Relaxed surfaces of Sc5HfN5 (C2/m)

Miller indices refer to the conventional cell with roughly a = 10.2 Å, b = 4.5 Å, c = 6.4 Å, beta = 108.6°. A slab's termination, or an adsorbate's site, needn't be the most stable one. Unless it was free, the lattice is the bulk crystal's, which may come from another functional.

A (010) slab (4 Hf, 20 N and 20 Sc atoms), relaxed in RPBE:
44
Lattice="6.4483 0 0 -3.1942 9.6884 0 0 0 21.8254" pbc="T T F"
Sc 0 0 7.437
N 1.629 1.585 7.481
N 4.829 1.585 7.507
Sc 3.31 3.164 7.54
N -1.597 4.844 7.505
Sc -0.056 6.524 7.54
N -1.575 8.103 7.507
N 1.625 8.104 7.481
Sc -0.054 3.122 7.572
Sc 3.308 6.566 7.572
Hf 3.224 0 7.664
N 0.001 3.221 9.74
N 3.245 3.245 9.74
Sc 1.627 4.844 9.743
N 0.009 6.443 9.74
N 3.253 6.467 9.74
N 3.224 0 9.756
Sc 1.66 1.717 9.787
Sc 4.808 1.655 9.804
Hf -1.597 4.844 9.765
Sc -1.554 8.033 9.804
Sc 1.594 7.971 9.787
Sc -0.033 3.127 12.039
Sc 3.268 3.189 12.021
Sc -0.014 6.499 12.021
Sc 3.287 6.561 12.039
Sc 0 0 12.083
Hf 3.224 0 12.06
N 1.626 1.623 12.085
N 4.83 1.599 12.085
N -1.597 4.844 12.069
N -1.576 8.089 12.085
N 1.628 8.066 12.085
Hf -1.597 4.844 14.161
N 3.224 0 14.321
Sc 1.681 1.722 14.253
Sc 4.765 1.68 14.285
N -0.002 3.26 14.344
N 3.247 3.259 14.319
N 0.007 6.429 14.319
N 3.256 6.429 14.344
Sc -1.511 8.009 14.285
Sc 1.573 7.966 14.253
Sc 1.627 4.844 14.388

A (010) slab with CO added as an adsorbate (1 C, 4 Hf, 20 N, 1 O and 20 Sc atoms), relaxed in RPBE with the first 22 atoms held:
46
Lattice="6.4483 0 0 -3.1942 9.6884 0 0 0 21.8254" pbc="T T F"
Sc 0 0 6.187
N 1.629 1.585 6.231
N 1.625 8.104 6.231
N 4.829 1.585 6.257
Sc -0.054 3.122 6.322
Sc 3.31 3.164 6.29
N -1.597 4.844 6.255
Sc -0.056 6.524 6.29
Sc 3.308 6.566 6.322
N -1.575 8.103 6.257
Hf 3.224 0 6.414
N 3.224 0 8.506
Sc 1.66 1.717 8.537
N 0.001 3.221 8.49
N 3.245 3.245 8.49
Hf -1.597 4.844 8.515
Sc 1.627 4.844 8.493
N 0.009 6.443 8.49
N 3.253 6.467 8.49
Sc 1.594 7.971 8.537
Sc 4.808 1.655 8.554
Sc -1.554 8.033 8.554
Hf 3.209 0 10.811
N 1.634 1.625 10.799
N 4.814 1.616 10.822
Sc -0.025 3.128 10.798
Sc 3.249 3.178 10.798
N 4.844 4.849 10.826
Sc -0.029 6.513 10.792
Sc 3.286 6.559 10.793
N -1.566 8.077 10.799
N 1.613 8.058 10.819
Sc 0.019 0.001 10.947
Hf 4.843 4.855 12.919
Sc 4.783 1.651 13.027
Sc 1.588 7.996 12.988
N 0.084 9.683 12.986
Sc 1.623 1.61 13.09
N -0.014 3.295 13.059
N 3.237 3.27 13.057
N -0.002 6.41 13.061
N 3.234 6.385 13.058
Sc -1.563 8.109 13.122
C -3.178 9.685 13.065
Sc 1.618 4.832 13.153
O 0.668 0.027 14.32
